Relaxed structures from a DFT study of an O vacancy holding one H in amorphous In-Ga-Zn oxide (In:Ga:Zn = 3:2:1)

They can include metastable forms and reference structures, such as a clean host or a free molecule. Learned potentials proposed many of the starting structures, and made any amorphous part.

A periodic cell (Ga24HIn36O101Zn12, charge +1), relaxed in r2SCAN:
174
Lattice="13.0773 0 0 0 13.0773 0 0 0 13.0773" pbc="T T T"
In 1.608 0.652 0.015
O 7.332 1.13 0.043
In 1.11 4.012 0.249
O 5.315 6.78 0.525
In 10.608 9.417 0.574
O 0.899 10.406 0.599
Ga 11.84 1.239 0.754
O 12.425 8.203 0.756
In 8.917 5.147 0.927
Ga 1.376 8.572 0.927
In 8.746 12.793 0.854
O 2.922 4.897 1.031
O 3.325 9.033 1.048
O 2.862 12.419 1.162
O 1.909 2.267 1.321
O 7.745 11.045 1.356
O 0.061 0.1 1.517
O 4.915 1.496 1.475
Zn 7.741 8.511 1.534
In 6.802 2.544 1.619
O 5.357 4.095 1.886
O 11.389 2.442 2.086
O 0.251 4.697 2.065
O 10.438 5.882 2.107
O 10.988 10.909 2.086
O 7.839 6.621 2.151
In 12.36 6.558 2.164
In 3.591 2.987 2.339
O 8.525 3.614 2.344
O 1.368 7.234 2.257
In 13.013 11.226 2.33
Zn 4.306 12.918 2.349
O 6.104 9.235 2.432
In 5.909 6.004 2.519
O 9.558 8.701 2.465
O 9.121 0.649 2.606
Ga 2.61 5.856 2.601
Ga 4.315 8.712 2.616
Zn 1.334 0.837 2.925
Ga 9.731 2.342 2.871
Ga 12.648 3.386 3.117
O 4.108 6.917 3.14
H 0.487 9.63 3.21
Ga 6.838 10.862 3.177
O 5.92 12.493 3.274
Ga 10.048 10.15 3.527
O 3.19 1.002 3.575
In 9.449 6.904 3.724
O 6.718 2.249 3.791
O 2.847 4.392 3.831
O 0.626 2.217 4.006
O 8.587 11.138 4.014
O 3.663 9.645 4.079
O 0.762 12.167 4.126
O 11.815 7.119 4.153
O 6.337 5.214 4.446
Zn 9.284 13.045 4.42
Ga 6.325 0.671 4.598
O 11.795 3.951 4.603
Zn 12.809 8.726 4.637
O 9.483 2.294 4.685
In 7.875 3.8 4.746
Zn 2.117 10.684 4.715
O 11.195 9.816 4.916
O 6.268 10.488 5.045
Zn 1.738 3.371 5.11
O 9.342 5.373 5.184
Ga 3.333 0.546 5.328
O 8.719 8.245 5.384
O 10.956 12.998 5.367
Ga 4.885 9.42 5.515
Ga 12.776 12.735 5.533
In 4.787 5.801 5.637
O 7.724 0.054 5.711
O 5.686 7.745 5.686
In 11.733 5.623 5.751
O 1.088 9.454 5.849
O 5.016 1.006 5.853
In 11.136 2.349 5.926
O 2.966 11.957 5.933
Zn 7.803 11.039 5.997
O 2.962 6.507 6.085
O 2.507 1.851 6.4
Ga 7.302 7.941 6.538
O 12.809 1.242 6.564
In 10.282 8.961 6.62
O 0.213 6.64 6.67
Zn 2.431 8.175 6.766
O 7.988 3.378 6.892
O 0.913 3.807 6.86
Zn 1.732 5.499 7.146
O 3.869 9.544 7.075
O 12.71 11.696 7.077
O 4.847 4.367 7.241
O 9.363 10.842 7.155
O 10.975 3.93 7.295
O 10.749 6.946 7.257
In 7.959 1.226 7.447
In 9.329 5.262 7.41
Ga 0.518 10.13 7.535
Ga 0.99 2.111 7.565
In 4.228 2.222 7.565
O 7.645 6.454 7.635
Ga 3.526 11.421 7.619
In 10.793 12.38 7.62
O 10.046 1.271 7.651
O 7.133 9.326 7.767
O 11.932 9.237 8.001
Zn 6.562 3.754 8.068
Ga 12.533 7.413 8.155
O 6.101 1.672 8.323
O 1.274 8.486 8.382
O 3.668 0.209 8.542
O 5.136 11.258 8.541
O 1.921 11.053 8.617
O 7.65 12.67 8.887
O 2.201 5.79 8.996
O 5.26 7.184 8.983
Ga 5.609 12.98 9.036
In 5.422 9.273 9.146
In 8.367 10.635 9.123
In 10.408 2.767 9.165
O 0.909 1.438 9.303
O 3.559 3.187 9.28
In 4.197 5.274 9.269
Ga 6.921 6.521 9.34
O 9.592 4.788 9.52
O 10.526 11.62 9.588
O 6.414 4.729 9.692
O 12.51 6.54 9.787
O 9.581 9.024 9.789
Zn 11.322 9.832 9.883
In 2.061 12.799 9.946
O 8.442 2.438 10.017
O 12.229 3.535 10.105
In 2.066 9.285 10.134
In 0.878 4.855 10.196
O 11.088 1.055 10.408
O 6.946 9.877 10.535
O 5.862 0.216 10.802
Ga 12.747 1.781 10.775
O 4.017 9.037 10.83
O 13.054 9.491 10.773
In 7.836 0.746 10.914
O 7.87 6.684 10.878
Ga 3.361 2.626 10.983
In 11.059 5.303 11.01
In 8.04 4.283 11.054
Ga 9.035 8.038 11.222
O 3.993 5.651 11.327
Ga 10.623 12.475 11.325
O 1.797 3.452 11.428
O 2.155 11.05 11.355
O 3.056 0.818 11.528
O 0.348 12.833 11.476
O 8.697 12.093 11.736
O 10.652 7.314 11.843
In 12.777 7.56 11.751
Ga 0.211 10.982 11.984
O 4.8 2.818 12.068
O 13.023 5.448 12.126
O 1.766 7.948 12.236
O 11.376 10.893 12.195
O 9.784 4.371 12.302
In 3.893 7.488 12.266
In 7.095 10.676 12.41
In 5.109 0.725 12.625
O 12.938 2.134 12.633
O 8.633 9.001 12.821
In 5.042 4.734 12.889
O 10.512 0.364 13.016
O 7.163 4.303 12.975
In 3.403 10.834 12.998
O 5.293 11.616 12.965

A periodic cell (Ga24HIn36O101Zn12, charge +1), relaxed in HSE06:
174
Lattice="13.0773 0 0 0 13.0773 0 0 0 13.0773" pbc="T T T"
In 1.607 0.644 0.009
O 7.317 1.153 0.052
In 1.1 4.01 0.238
O 5.287 6.776 0.524
In 10.617 9.427 0.58
O 0.874 10.399 0.604
O 12.405 8.192 0.747
Ga 11.843 1.238 0.752
In 8.73 12.832 0.844
In 8.909 5.141 0.937
Ga 1.37 8.576 0.926
O 2.899 4.896 1.024
O 3.319 9.057 1.042
O 2.875 12.42 1.132
O 1.904 2.264 1.297
O 7.745 11.085 1.339
O 0.064 0.097 1.515
O 4.906 1.505 1.483
Zn 7.743 8.488 1.539
In 6.784 2.551 1.631
O 5.348 4.099 1.872
O 0.192 4.692 2.02
O 11.378 2.433 2.085
O 10.414 5.905 2.107
O 11.013 10.871 2.101
O 7.814 6.604 2.167
In 12.343 6.558 2.154
O 1.353 7.231 2.246
In 3.567 3.01 2.296
O 8.52 3.597 2.318
In 13.021 11.231 2.334
O 6.105 9.257 2.404
Zn 4.288 12.94 2.36
In 5.888 5.991 2.533
O 9.543 8.692 2.479
O 9.135 0.643 2.604
Ga 2.61 5.868 2.586
Ga 4.319 8.725 2.599
Zn 1.318 0.85 2.926
Ga 9.72 2.338 2.866
Ga 12.62 3.4 3.109
O 4.105 6.933 3.11
H 0.53 9.647 3.205
Ga 6.841 10.871 3.166
O 5.908 12.489 3.285
Ga 10.047 10.134 3.531
O 3.167 0.996 3.581
In 9.435 6.898 3.729
O 6.752 2.243 3.789
O 2.812 4.386 3.785
O 0.608 2.237 3.983
O 8.594 11.138 3.998
O 11.826 7.109 4.145
O 3.68 9.645 4.073
O 0.74 12.166 4.135
Zn 9.291 13.047 4.414
O 6.305 5.185 4.453
Ga 6.322 0.676 4.594
O 11.805 3.966 4.618
Zn 12.814 8.726 4.627
O 9.499 2.308 4.68
Zn 2.128 10.681 4.728
In 7.867 3.795 4.766
O 11.191 9.796 4.916
O 6.291 10.466 5.034
Zn 1.73 3.364 5.092
O 9.317 5.372 5.18
Ga 3.333 0.549 5.331
O 8.731 8.241 5.409
O 10.94 12.978 5.396
Ga 4.9 9.415 5.505
Ga 12.757 12.726 5.541
O 7.722 0.057 5.703
In 11.747 5.639 5.745
In 4.831 5.809 5.706
O 5.708 7.744 5.705
O 5.013 1.029 5.835
In 11.131 2.361 5.932
O 1.085 9.456 5.854
O 2.978 11.961 5.938
Zn 7.825 11.047 5.97
O 2.997 6.498 6.11
O 2.516 1.844 6.413
O 12.803 1.25 6.54
Ga 7.316 7.951 6.564
In 10.296 8.958 6.621
O 0.223 6.632 6.676
Zn 2.437 8.176 6.763
O 7.987 3.365 6.896
O 0.934 3.797 6.851
O 3.869 9.553 7.046
O 12.698 11.696 7.089
Zn 1.744 5.492 7.152
O 10.763 6.938 7.239
O 9.362 10.826 7.162
O 10.963 3.917 7.3
O 4.863 4.362 7.271
In 7.958 1.209 7.437
In 9.34 5.259 7.405
Ga 0.986 2.102 7.55
Ga 0.517 10.131 7.536
In 4.228 2.21 7.578
O 7.669 6.455 7.643
Ga 3.524 11.405 7.622
In 10.78 12.373 7.622
O 10.034 1.261 7.666
O 7.126 9.314 7.806
O 11.937 9.227 8.003
Zn 6.569 3.716 8.103
Ga 12.548 7.412 8.156
O 6.106 1.652 8.299
O 1.282 8.495 8.388
O 3.677 0.199 8.542
O 1.916 11.06 8.619
O 5.102 11.235 8.593
O 7.628 12.657 8.886
O 2.212 5.746 9.005
O 5.278 7.176 8.993
Ga 5.602 12.964 9.045
In 8.359 10.629 9.122
In 10.403 2.761 9.171
In 5.436 9.261 9.189
O 0.909 1.432 9.291
O 3.612 3.174 9.302
In 4.209 5.266 9.281
Ga 6.936 6.511 9.341
O 9.604 4.781 9.516
O 10.519 11.63 9.586
O 6.439 4.728 9.706
O 12.525 6.539 9.78
O 9.576 9.045 9.803
Zn 11.32 9.845 9.888
In 2.066 12.802 9.947
O 8.456 2.444 10.048
O 12.224 3.534 10.098
In 2.061 9.301 10.132
In 0.869 4.852 10.196
O 11.095 1.057 10.414
O 6.951 9.895 10.558
O 5.845 0.291 10.792
Ga 12.751 1.787 10.766
O 3.997 9.002 10.821
O 13.06 9.488 10.781
In 7.817 0.759 10.91
O 7.885 6.699 10.87
Ga 3.356 2.63 10.996
In 11.063 5.307 10.998
In 8.061 4.297 11.059
Ga 9.05 8.042 11.226
O 4.013 5.649 11.325
Ga 10.617 12.481 11.326
O 1.787 3.455 11.42
O 2.168 11.042 11.358
O 3.047 0.822 11.525
O 0.369 12.819 11.476
In 12.782 7.555 11.749
O 8.686 12.13 11.736
O 10.671 7.309 11.8
Ga 0.212 10.978 11.987
O 4.764 2.825 12.112
O 13.023 5.446 12.105
O 11.373 10.894 12.186
O 9.784 4.414 12.305
In 3.874 7.473 12.263
O 1.76 7.935 12.251
In 7.114 10.693 12.418
In 5.104 0.737 12.633
O 12.937 2.12 12.624
O 8.659 8.999 12.834
In 5.067 4.744 12.876
O 5.298 11.629 12.91
O 10.516 0.354 13.026
O 7.169 4.324 12.962
In 3.421 10.841 12.986

A periodic cell (Ga24In36O102Zn12), relaxed in r2SCAN:
174
Lattice="13.0773 0 0 0 13.0773 0 0 0 13.0773" pbc="T T T"
In 1.6 0.65 0.004
O 7.323 1.107 0.043
In 1.131 4 0.259
O 0.895 10.51 0.527
O 5.291 6.774 0.555
In 10.621 9.4 0.568
Ga 11.82 1.276 0.723
In 8.75 12.769 0.848
In 8.921 5.135 0.939
O 12.424 8.23 0.854
O 2.958 4.847 1.047
O 3.316 9.059 1.158
O 2.858 12.441 1.167
O 1.928 2.248 1.318
Ga 1.321 8.729 1.293
O 7.718 11.047 1.355
O 0.046 0.165 1.488
O 4.927 1.459 1.485
Zn 7.76 8.497 1.544
In 6.804 2.501 1.634
O 5.385 4.067 1.886
O 0.205 4.618 2.041
O 11.353 2.421 2.096
O 10.444 5.854 2.12
O 10.968 10.931 2.056
In 12.376 6.505 2.177
O 7.854 6.607 2.16
In 3.613 2.955 2.335
O 8.507 3.598 2.347
O 1.369 7.073 2.261
In 12.995 11.305 2.28
Zn 4.299 12.891 2.366
In 5.929 5.978 2.524
O 9.571 8.69 2.469
O 6.144 9.204 2.462
O 9.061 0.644 2.608
Ga 2.654 5.808 2.624
Ga 4.354 8.685 2.664
Zn 1.339 0.838 2.928
Ga 9.703 2.323 2.879
O 0.872 9.607 3.038
Ga 12.618 3.351 3.133
O 4.139 6.879 3.177
Ga 6.845 10.84 3.197
O 5.911 12.462 3.294
Ga 10.07 10.149 3.51
O 3.197 0.988 3.59
In 9.481 6.892 3.738
O 6.703 2.228 3.817
O 2.878 4.341 3.84
O 0.612 2.202 4.02
O 8.602 11.125 4.01
O 3.742 9.597 4.135
O 0.715 12.233 4.099
O 11.819 7.088 4.169
Zn 9.272 13.032 4.418
O 6.342 5.191 4.452
Zn 12.883 8.717 4.508
Zn 2.054 10.557 4.54
Ga 6.311 0.644 4.616
O 11.776 3.94 4.617
O 9.467 2.284 4.693
In 7.869 3.787 4.767
O 11.252 9.811 4.864
Zn 1.76 3.334 5.103
O 6.302 10.472 5.077
O 9.329 5.362 5.196
Ga 3.311 0.469 5.333
O 8.759 8.245 5.398
O 10.934 13.009 5.376
Ga 12.761 12.736 5.524
Ga 4.925 9.397 5.562
O 7.724 0.04 5.72
In 4.811 5.802 5.65
O 5.738 7.724 5.712
In 11.778 5.614 5.772
O 4.995 0.94 5.871
In 11.119 2.338 5.938
O 1.089 9.425 5.864
O 2.935 11.861 5.874
Zn 7.838 11.024 6.006
O 2.983 6.495 6.092
O 2.499 1.801 6.394
O 12.786 1.233 6.583
Ga 7.35 7.943 6.563
In 10.361 8.959 6.579
O 0.248 6.601 6.716
Zn 2.418 8.168 6.746
O 0.943 3.79 6.848
O 7.994 3.371 6.912
O 3.898 9.492 7.121
O 12.694 11.687 7.062
O 4.857 4.351 7.241
Zn 1.776 5.47 7.159
O 9.39 10.817 7.153
O 10.988 3.917 7.31
O 10.784 6.938 7.258
In 9.356 5.263 7.413
In 7.958 1.215 7.453
Ga 0.527 10.128 7.514
Ga 0.988 2.096 7.555
In 4.222 2.208 7.553
Ga 3.512 11.378 7.577
In 10.793 12.38 7.625
O 10.039 1.27 7.668
O 7.684 6.459 7.66
O 7.134 9.321 7.789
O 11.948 9.233 8.012
Zn 6.561 3.74 8.089
Ga 12.579 7.416 8.185
O 6.1 1.664 8.32
O 1.284 8.473 8.395
O 3.667 0.206 8.515
O 5.11 11.247 8.542
O 1.915 11.049 8.589
O 7.641 12.656 8.886
O 2.219 5.771 9.01
O 5.284 7.164 8.979
Ga 5.596 12.965 9.026
In 8.366 10.617 9.124
In 10.418 2.773 9.181
In 5.397 9.257 9.158
O 0.926 1.441 9.295
O 3.604 3.181 9.29
In 4.216 5.277 9.3
Ga 6.946 6.523 9.357
O 9.619 4.796 9.532
O 10.516 11.612 9.583
O 6.432 4.731 9.707
O 12.534 6.564 9.833
O 9.581 9.018 9.806
Zn 11.325 9.818 9.893
In 2.083 12.796 9.925
O 8.451 2.437 10.036
O 12.243 3.54 10.112
In 2.068 9.283 10.143
In 0.884 4.864 10.216
O 11.095 1.052 10.398
O 6.931 9.876 10.537
O 5.844 0.213 10.795
Ga 12.761 1.773 10.763
O 4 8.972 10.841
O 13.06 9.486 10.773
In 7.815 0.744 10.92
O 7.904 6.681 10.891
Ga 3.379 2.627 10.991
In 11.086 5.353 11.022
In 8.069 4.291 11.06
Ga 9.055 8.044 11.249
O 2.183 11.075 11.306
Ga 10.605 12.473 11.313
O 1.815 3.455 11.432
O 3.981 5.658 11.356
O 0.352 12.854 11.448
O 3.057 0.822 11.524
O 8.681 12.086 11.732
O 10.695 7.371 11.891
In 12.854 7.588 11.87
Ga 0.204 10.998 11.944
O 4.809 2.804 12.091
O 13.049 5.459 12.153
O 11.362 10.897 12.167
O 9.815 4.401 12.307
In 3.793 7.474 12.361
O 1.758 8.049 12.4
In 7.057 10.666 12.416
In 5.083 0.686 12.631
O 12.933 2.156 12.616
O 8.626 9.006 12.834
In 5.055 4.73 12.893
O 10.495 0.379 13.001
O 7.179 4.314 12.967
In 3.316 10.806 13.033
O 5.234 11.58 12.952

A periodic cell (Ga24HIn36O101Zn12, net moment 1 μB), relaxed in r2SCAN:
174
Lattice="13.0773 0 0 0 13.0773 0 0 0 13.0773" pbc="T T T"
O 7.264 1.07 0.079
In 1.052 3.959 0.284
O 5.341 6.707 0.421
O 0.989 10.489 0.535
In 10.588 9.383 0.563
Ga 11.808 1.246 0.713
O 3.115 12.603 0.674
In 8.957 5.112 0.921
O 12.624 8.226 0.908
In 8.706 12.764 0.858
O 2.855 4.924 1.025
O 3.226 8.92 1.033
O 1.883 2.241 1.296
O 0.063 0.118 1.443
O 7.744 11.028 1.406
Ga 1.31 8.796 1.477
O 4.884 1.373 1.583
In 6.747 2.427 1.648
Zn 7.751 8.459 1.569
O 5.348 4.026 1.771
O 11.335 2.414 2.072
O 0.233 4.677 2.101
O 10.466 5.817 2.141
O 7.863 6.565 2.147
O 11.031 10.816 2.11
In 12.375 6.535 2.237
In 3.591 2.93 2.299
O 8.487 3.535 2.266
In 13.036 11.266 2.316
In 5.946 5.903 2.433
O 6.087 9.192 2.385
O 9.589 8.617 2.478
Zn 4.071 12.749 2.458
O 9.111 0.575 2.625
Ga 2.625 5.824 2.627
O 1.375 7.233 2.557
Ga 4.332 8.635 2.61
Zn 1.23 0.9 2.918
Ga 9.671 2.285 2.867
H 2.919 11.48 3.016
Ga 12.528 3.406 3.13
O 4.18 6.824 3.071
Ga 6.833 10.829 3.157
O 5.851 12.424 3.279
O 3.083 1.068 3.589
Ga 10.094 10.05 3.561
O 6.677 2.187 3.805
O 2.943 4.367 3.837
In 9.485 6.808 3.775
O 0.57 2.293 3.998
O 8.616 11.037 4.042
O 0.614 12.273 4.095
O 3.664 9.328 4.171
O 11.812 6.941 4.256
O 6.261 5.096 4.358
Zn 9.216 12.947 4.427
Zn 2.271 10.749 4.461
Ga 6.245 0.601 4.585
O 11.576 3.922 4.563
O 9.369 2.225 4.674
In 7.791 3.733 4.788
O 11.273 9.663 4.918
Zn 1.766 3.389 5.045
Zn 12.848 8.396 4.979
O 6.266 10.385 4.999
O 9.153 5.324 5.214
Ga 3.239 0.581 5.336
O 8.744 8.196 5.406
O 10.869 12.98 5.416
In 4.724 5.726 5.515
Ga 4.929 9.291 5.529
Ga 12.7 12.756 5.542
O 5.713 7.62 5.741
O 1.145 9.527 5.73
O 7.636 13.04 5.709
O 4.944 1.017 5.835
In 11.004 2.285 5.908
In 11.906 5.426 5.904
O 2.92 11.961 5.892
O 2.941 6.494 6.026
Zn 7.772 10.928 6.007
O 2.443 1.939 6.404
O 12.745 1.294 6.524
O 0.252 6.769 6.633
Ga 7.323 7.903 6.556
In 10.291 8.906 6.641
O 0.798 3.934 6.714
Zn 2.461 8.207 6.671
O 7.978 3.305 6.929
O 3.917 9.525 7.087
O 9.364 10.801 7.147
O 12.683 11.725 7.086
O 4.91 4.36 7.196
Zn 1.737 5.535 7.181
O 10.969 3.892 7.25
O 10.816 6.876 7.276
In 7.88 1.138 7.427
In 9.336 5.243 7.385
Ga 0.547 10.164 7.447
Ga 0.878 2.238 7.518
In 4.204 2.234 7.554
Ga 3.527 11.413 7.556
O 9.964 1.226 7.655
O 7.715 6.497 7.711
O 7.107 9.371 7.692
In 10.757 12.35 7.651
O 11.953 9.247 7.968
Zn 6.596 3.696 8.153
Ga 12.564 7.44 8.2
O 6.069 1.677 8.341
O 1.289 8.525 8.306
O 3.655 0.238 8.468
O 1.919 11.07 8.53
O 5.077 11.28 8.581
O 2.365 5.949 8.911
O 7.577 12.666 8.937
In 4.319 5.302 9.146
O 5.326 7.246 9.121
In 8.374 10.629 9.115
Ga 5.54 13.002 9.086
O 0.861 1.46 9.204
In 10.319 2.679 9.171
In 5.428 9.322 9.15
O 3.617 3.257 9.268
Ga 6.998 6.577 9.399
O 9.65 4.77 9.478
O 10.445 11.549 9.591
O 6.449 4.781 9.711
O 9.579 8.952 9.743
In 2.007 12.821 9.823
O 12.556 6.644 9.875
Zn 11.307 9.787 9.862
O 12.122 3.376 10.005
O 8.404 2.449 10.114
In 2.053 9.243 10.094
O 11.037 0.942 10.373
O 6.988 9.835 10.498
Ga 12.695 1.731 10.695
In 1.619 5.596 10.758
O 13.022 9.525 10.764
O 5.732 0.268 10.857
In 11.363 5.111 10.851
O 7.968 6.69 10.921
O 4.04 9.167 10.949
In 7.711 0.775 11.004
Ga 3.3 2.689 10.95
In 8.175 4.377 11.041
O 2.093 11.059 11.238
O 3.884 5.631 11.262
Ga 9.044 8.109 11.275
Ga 10.552 12.449 11.333
O 2.922 0.905 11.354
O 1.792 3.626 11.424
O 0.306 12.871 11.381
O 1.829 7.629 11.633
O 8.64 12.089 11.745
In 12.755 7.673 11.875
Ga 0.191 11.029 11.926
O 4.676 2.763 12.148
O 10.686 7.81 12.148
O 9.931 4.62 12.246
O 13.044 5.536 12.229
In 3.924 7.509 12.247
O 11.374 10.954 12.24
In 7.093 10.613 12.415
O 12.897 2.151 12.577
In 4.882 0.59 12.712
In 5.086 4.685 12.789
In 3.395 10.724 12.832
O 7.223 4.331 12.898
O 8.49 9.02 12.852
O 5.304 11.452 12.908
O 10.445 0.401 13.011
In 1.557 0.682 12.979

A periodic cell (Ga24HIn36O101Zn12, net moment 1 μB), relaxed in HSE06:
174
Lattice="13.0773 0 0 0 13.0773 0 0 0 13.0773" pbc="T T T"
O 7.257 1.09 0.094
In 1.045 3.947 0.278
O 5.321 6.7 0.425
O 0.967 10.477 0.54
In 10.588 9.386 0.559
Ga 11.815 1.241 0.713
O 3.119 12.596 0.663
In 8.96 5.11 0.918
O 12.632 8.192 0.896
In 8.7 12.797 0.857
O 2.836 4.901 1.036
O 3.222 8.935 1.021
O 1.875 2.231 1.28
O 0.067 0.109 1.437
O 7.729 11.076 1.392
Ga 1.306 8.778 1.454
O 4.869 1.383 1.581
Zn 7.739 8.43 1.565
In 6.729 2.415 1.673
O 5.353 4.021 1.756
O 11.333 2.401 2.075
O 0.175 4.667 2.053
O 10.447 5.845 2.139
O 11.048 10.778 2.105
O 8.487 3.51 2.211
O 7.84 6.543 2.158
In 12.367 6.53 2.239
In 3.569 2.947 2.263
In 13.038 11.267 2.317
O 6.086 9.213 2.358
In 5.933 5.88 2.451
O 1.377 7.223 2.542
O 9.569 8.611 2.481
Zn 4.058 12.763 2.465
O 9.122 0.576 2.628
Ga 2.633 5.826 2.622
Ga 4.338 8.639 2.591
Zn 1.223 0.892 2.93
Ga 9.665 2.287 2.858
O 4.184 6.832 3.045
H 2.85 11.475 2.991
Ga 12.518 3.408 3.123
Ga 6.831 10.839 3.144
O 5.835 12.423 3.297
Ga 10.084 10.04 3.549
O 3.076 1.07 3.596
O 6.714 2.176 3.809
O 2.918 4.355 3.805
In 9.473 6.805 3.774
O 0.568 2.306 3.98
O 8.62 11.043 4.022
O 0.571 12.28 4.095
O 3.686 9.331 4.154
O 11.827 6.946 4.252
O 6.225 5.061 4.371
Zn 9.221 12.952 4.424
Zn 2.288 10.745 4.475
Ga 6.243 0.604 4.589
O 11.607 3.942 4.574
O 9.391 2.26 4.664
In 7.783 3.729 4.813
Zn 12.841 8.434 4.94
O 11.256 9.664 4.911
Zn 1.768 3.376 5.042
O 6.287 10.365 4.987
O 9.121 5.33 5.204
Ga 3.25 0.585 5.34
O 8.753 8.198 5.417
O 10.849 12.985 5.444
Ga 4.938 9.289 5.518
Ga 12.676 12.757 5.549
In 4.759 5.736 5.579
O 5.732 7.625 5.745
O 1.138 9.526 5.742
O 7.638 13.048 5.706
O 4.948 1.039 5.83
In 11.004 2.308 5.913
In 11.923 5.443 5.904
O 2.944 11.966 5.895
Zn 7.789 10.935 5.982
O 2.97 6.484 6.061
O 2.456 1.925 6.42
O 12.737 1.305 6.51
Ga 7.335 7.915 6.568
In 10.3 8.911 6.635
O 0.83 3.916 6.726
O 0.262 6.746 6.668
Zn 2.458 8.205 6.681
O 7.975 3.291 6.931
O 3.916 9.532 7.058
O 9.362 10.792 7.146
O 12.662 11.723 7.088
O 10.972 3.912 7.235
O 4.916 4.357 7.224
Zn 1.748 5.526 7.208
O 10.819 6.884 7.252
In 7.877 1.126 7.426
In 9.349 5.25 7.373
Ga 0.881 2.221 7.513
Ga 0.544 10.169 7.454
In 4.204 2.218 7.577
Ga 3.522 11.395 7.561
In 10.741 12.347 7.65
O 9.955 1.228 7.668
O 7.732 6.496 7.703
O 7.104 9.363 7.718
O 11.953 9.245 7.967
Zn 6.596 3.675 8.168
Ga 12.558 7.444 8.202
O 6.074 1.664 8.334
O 1.29 8.537 8.322
O 3.67 0.23 8.48
O 1.91 11.085 8.527
O 5.044 11.257 8.625
O 2.379 5.924 8.943
O 7.558 12.654 8.925
O 5.341 7.245 9.119
In 8.37 10.627 9.11
Ga 5.545 12.982 9.097
O 0.863 1.443 9.199
In 10.307 2.662 9.183
In 4.335 5.297 9.164
In 5.444 9.316 9.186
O 3.655 3.249 9.29
Ga 7.01 6.575 9.384
O 9.661 4.751 9.46
O 10.426 11.557 9.583
O 6.47 4.787 9.71
O 9.571 8.973 9.754
In 2.02 12.819 9.829
O 12.514 6.66 9.874
Zn 11.303 9.8 9.867
O 12.106 3.347 9.997
In 2.044 9.232 10.111
O 8.418 2.455 10.155
O 11.04 0.929 10.382
O 6.995 9.86 10.512
Ga 12.696 1.708 10.69
In 11.382 5.09 10.825
In 1.655 5.593 10.787
O 13.022 9.517 10.777
O 5.729 0.308 10.857
O 7.987 6.71 10.895
O 4.031 9.138 10.941
In 7.693 0.8 11.023
Ga 3.31 2.688 10.966
In 8.202 4.407 11.03
O 2.101 11.041 11.241
O 3.905 5.63 11.271
Ga 9.042 8.129 11.28
Ga 10.537 12.449 11.335
O 2.921 0.907 11.359
O 1.807 3.63 11.434
O 0.332 12.858 11.383
O 1.829 7.619 11.642
O 8.627 12.126 11.748
In 12.744 7.657 11.864
Ga 0.188 11.022 11.93
O 10.687 7.859 12.15
O 4.674 2.77 12.169
O 9.942 4.684 12.232
O 13.055 5.525 12.191
In 3.929 7.503 12.246
O 11.368 10.959 12.225
In 7.102 10.634 12.423
O 12.897 2.135 12.567
In 4.875 0.593 12.715
In 5.125 4.688 12.777
In 3.399 10.728 12.827
O 7.242 4.384 12.865
O 8.48 9.032 12.861
O 5.299 11.457 12.861
O 10.448 0.394 13.024
In 1.559 0.673 12.979
